Relaxed structures: P42/nmc HfO2(001) on Pmc21 ScAlN2(010) [wurtzite (10-10)]

4 cells of HfO2(001) on 3 of ScAlN2(010), with [110] along [001]; the film is strained by −1.1% and −2.1% in the plane and +1.0% along its normal. The learned potential PET-MAD placed the film on the substrate, for up to three pairs of terminations. DFT then relaxed up to 6 Å on each side of the interface, with the rest of the substrate held and the rest of the film rigid, and the same atoms of each slab alone.

The interface (24 Al, 28 Hf, 48 N, 56 O and 24 Sc atoms), relaxed in r2SCAN+rVV10:
180
Lattice="0 4.9339 0 -9.9652 0 0 0 0 56" pbc="T T F"
N -6.65 2.862 7.421
N -3.328 2.862 7.421
N -0.006 2.862 7.421
Sc -6.649 4.903 7.396
Sc -3.328 4.903 7.396
Sc -0.006 4.903 7.396
Al -8.311 2.433 8.258
Al -4.989 2.433 8.258
Al -1.668 2.433 8.258
N -8.311 0.511 8.403
N -4.989 0.511 8.403
N -1.667 0.511 8.403
N -8.31 2.97 10.072
N -4.988 2.97 10.072
N -1.666 2.97 10.072
Al -8.309 4.844 10.192
Al -4.988 4.844 10.192
Al -1.666 4.844 10.192
N -6.648 0.309 11.097
N -3.326 0.309 11.097
N -0.005 0.309 11.097
Sc -6.647 2.473 11.145
Sc -3.325 2.473 11.145
Sc -0.004 2.473 11.145
Sc -6.644 0.003 13.214
Sc -3.322 0.003 13.214
Sc 0 0.003 13.214
N -6.644 2.775 13.262
N -3.322 2.775 13.262
N 0 2.775 13.262
Al -8.304 2.375 14.189
Al -4.983 2.375 14.189
Al -1.661 2.375 14.189
N -8.304 0.497 14.308
N -4.983 0.497 14.308
N -1.661 0.497 14.308
N -8.304 2.964 15.96
N -4.983 2.964 15.96
N -1.661 2.964 15.96
Al -8.304 4.842 16.079
Al -4.983 4.842 16.079
Al -1.661 4.842 16.079
N -6.644 0.308 17.006
N -3.322 0.308 17.006
N 0 0.308 17.006
Sc -6.644 2.47 17.054
Sc -3.322 2.47 17.054
Sc 0 2.47 17.054
Sc -6.644 0.003 19.13
Sc -3.322 0.003 19.13
Sc 0 0.003 19.13
N -6.644 2.775 19.177
N -3.322 2.775 19.177
N 0 2.775 19.177
Al -8.304 2.375 20.105
Al -4.983 2.375 20.105
Al -1.661 2.375 20.105
N -8.304 0.497 20.223
N -4.983 0.497 20.223
N -1.661 0.497 20.223
N -8.304 2.964 21.876
N -4.983 2.964 21.876
N -1.661 2.964 21.876
Al -8.304 4.842 21.995
Al -4.983 4.842 21.995
Al -1.661 4.842 21.995
N -6.644 0.308 22.922
N -3.322 0.308 22.922
N 0 0.308 22.922
Sc -6.644 2.47 22.97
Sc -3.322 2.47 22.97
Sc 0 2.47 22.97
Sc -9.954 0.004 25.019
Sc -3.366 4.928 25.042
Sc -6.618 0.015 25.062
N -9.957 2.78 25.06
N -6.621 2.789 25.09
N -3.36 2.768 25.085
Al -1.665 2.353 25.945
Al -8.294 2.402 25.993
N -8.284 0.526 26.1
N -1.687 0.473 26.052
Al -4.999 2.376 26.064
N -4.983 0.493 26.243
N -1.641 2.92 27.689
N -8.298 3.042 27.745
Al -1.608 4.804 27.818
N -5.014 2.95 27.858
Al -8.367 4.925 27.889
Al -4.99 4.844 28.032
N -0.055 0.423 28.69
Sc -9.955 2.48 28.838
Sc -3.263 2.536 28.815
N -6.707 0.402 28.945
Sc -6.738 2.574 28.944
N -3.2 0.076 28.955
O -8.38 1.961 30.582
O -1.029 3.424 30.576
O -3.304 1.984 30.799
O -6.089 3.462 30.755
Hf -2.272 0.143 30.947
Hf -7.19 0.264 31.08
Hf -9.717 2.673 31.915
Hf -4.706 2.726 31.973
O -0.925 1.028 32.317
O -8.56 4.341 32.321
O -3.547 4.396 32.332
O -5.893 1.064 32.36
O -8.561 1.799 33.492
O -5.854 3.614 33.524
O -0.89 3.569 33.473
O -3.63 1.838 33.566
Hf -9.742 0.227 34.035
Hf -4.74 0.245 34.141
Hf -7.235 2.714 34.685
Hf -2.222 2.691 34.692
O -8.476 4.205 35.334
O -0.851 1.335 35.385
O -5.854 1.36 35.408
O -3.478 4.183 35.362
O -6.082 3.819 36.148
O -1.109 3.798 36.147
O -8.262 1.716 36.232
O -3.292 1.69 36.228
Hf -7.36 0.105 37.136
Hf -2.377 0.105 37.136
Hf -9.851 2.572 37.136
Hf -4.868 2.572 37.136
O -6.112 1.337 38.188
O -1.129 1.337 38.188
O -8.603 3.804 38.188
O -3.62 3.804 38.188
O -8.603 1.336 38.685
O -3.62 1.336 38.685
O -6.112 3.803 38.685
O -1.129 3.803 38.685
Hf -9.851 0.103 39.737
Hf -4.869 0.103 39.737
Hf -7.36 2.57 39.737
Hf -2.378 2.57 39.737
O -6.112 1.34 40.789
O -1.13 1.34 40.789
O -8.604 3.807 40.789
O -3.621 3.807 40.789
O -8.604 1.339 41.286
O -3.621 1.339 41.286
O -6.113 3.806 41.286
O -1.13 3.806 41.286
Hf -7.36 0.105 42.338
Hf -2.377 0.105 42.338
Hf -9.851 2.572 42.338
Hf -4.868 2.572 42.338
O -6.108 1.333 43.367
O -1.125 1.333 43.367
O -8.599 3.8 43.367
O -3.616 3.8 43.367
O -8.6 1.335 43.95
O -3.617 1.335 43.95
O -6.108 3.802 43.95
O -1.126 3.802 43.95
Hf -9.855 0.109 44.967
Hf -4.873 0.109 44.967
Hf -7.364 2.576 44.967
Hf -2.382 2.576 44.967
O -6.098 1.361 45.962
O -1.115 1.361 45.962
O -8.589 3.828 45.962
O -3.607 3.828 45.962
O -8.586 1.365 46.669
O -3.604 1.365 46.669
O -6.095 3.832 46.669
O -1.113 3.832 46.669
Hf -7.344 0.129 47.629
Hf -2.361 0.129 47.629
Hf -9.835 2.596 47.629
Hf -4.853 2.596 47.629
O -6.102 1.367 48.599
O -1.119 1.367 48.599
O -8.593 3.834 48.599
O -3.611 3.834 48.599

The strained slab of P42/nmc HfO2(001) alone (28 Hf and 56 O atoms), relaxed in r2SCAN+rVV10:
84
Lattice="0 4.9339 0 -9.9652 0 0 0 0 32" pbc="T T F"
O -8.581 1.363 7.152
O -3.599 1.362 7.152
O -6.089 3.831 7.152
O -1.107 3.832 7.152
Hf -7.337 0.131 8.115
Hf -2.354 0.131 8.116
Hf -9.828 2.598 8.114
Hf -4.845 2.598 8.114
O -6.085 1.359 9.075
O -1.102 1.36 9.075
O -8.575 3.824 9.075
O -3.593 3.823 9.075
O -8.576 1.356 9.78
O -3.594 1.356 9.78
O -6.086 3.825 9.78
O -1.103 3.826 9.78
Hf -9.839 0.14 10.773
Hf -4.857 0.139 10.773
Hf -7.348 2.607 10.772
Hf -2.365 2.607 10.772
O -6.098 1.375 11.791
O -1.116 1.374 11.791
O -8.591 3.841 11.791
O -3.608 3.841 11.791
O -8.591 1.375 12.37
O -3.609 1.375 12.37
O -6.101 3.842 12.37
O -1.119 3.84 12.37
Hf -7.357 0.132 13.4
Hf -2.374 0.132 13.4
Hf -9.848 2.598 13.4
Hf -4.866 2.598 13.4
O -6.109 1.363 14.452
O -1.126 1.363 14.452
O -8.6 3.83 14.452
O -3.618 3.83 14.452
O -8.6 1.362 14.949
O -3.618 1.362 14.949
O -6.109 3.829 14.949
O -1.127 3.829 14.949
Hf -9.849 0.129 16.001
Hf -4.866 0.129 16.001
Hf -7.357 2.596 16.001
Hf -2.375 2.596 16.001
O -6.11 1.366 17.053
O -1.127 1.366 17.053
O -8.601 3.833 17.053
O -3.618 3.833 17.053
O -8.601 1.365 17.55
O -3.619 1.365 17.55
O -6.11 3.832 17.55
O -1.127 3.832 17.55
Hf -7.357 0.132 18.602
Hf -2.374 0.132 18.602
Hf -9.848 2.598 18.602
Hf -4.866 2.598 18.602
O -6.105 1.36 19.631
O -1.122 1.36 19.631
O -8.596 3.827 19.631
O -3.614 3.827 19.631
O -8.597 1.362 20.214
O -3.614 1.362 20.214
O -6.106 3.829 20.214
O -1.123 3.829 20.214
Hf -9.853 0.135 21.231
Hf -4.87 0.135 21.231
Hf -7.362 2.602 21.231
Hf -2.379 2.602 21.231
O -6.095 1.387 22.226
O -1.113 1.387 22.226
O -8.586 3.854 22.226
O -3.604 3.854 22.226
O -8.584 1.391 22.932
O -3.601 1.391 22.932
O -6.092 3.858 22.932
O -1.11 3.858 22.932
Hf -7.341 0.155 23.893
Hf -2.359 0.155 23.893
Hf -9.832 2.622 23.893
Hf -4.85 2.622 23.893
O -6.099 1.393 24.862
O -1.117 1.393 24.862
O -8.591 3.86 24.862
O -3.608 3.86 24.862
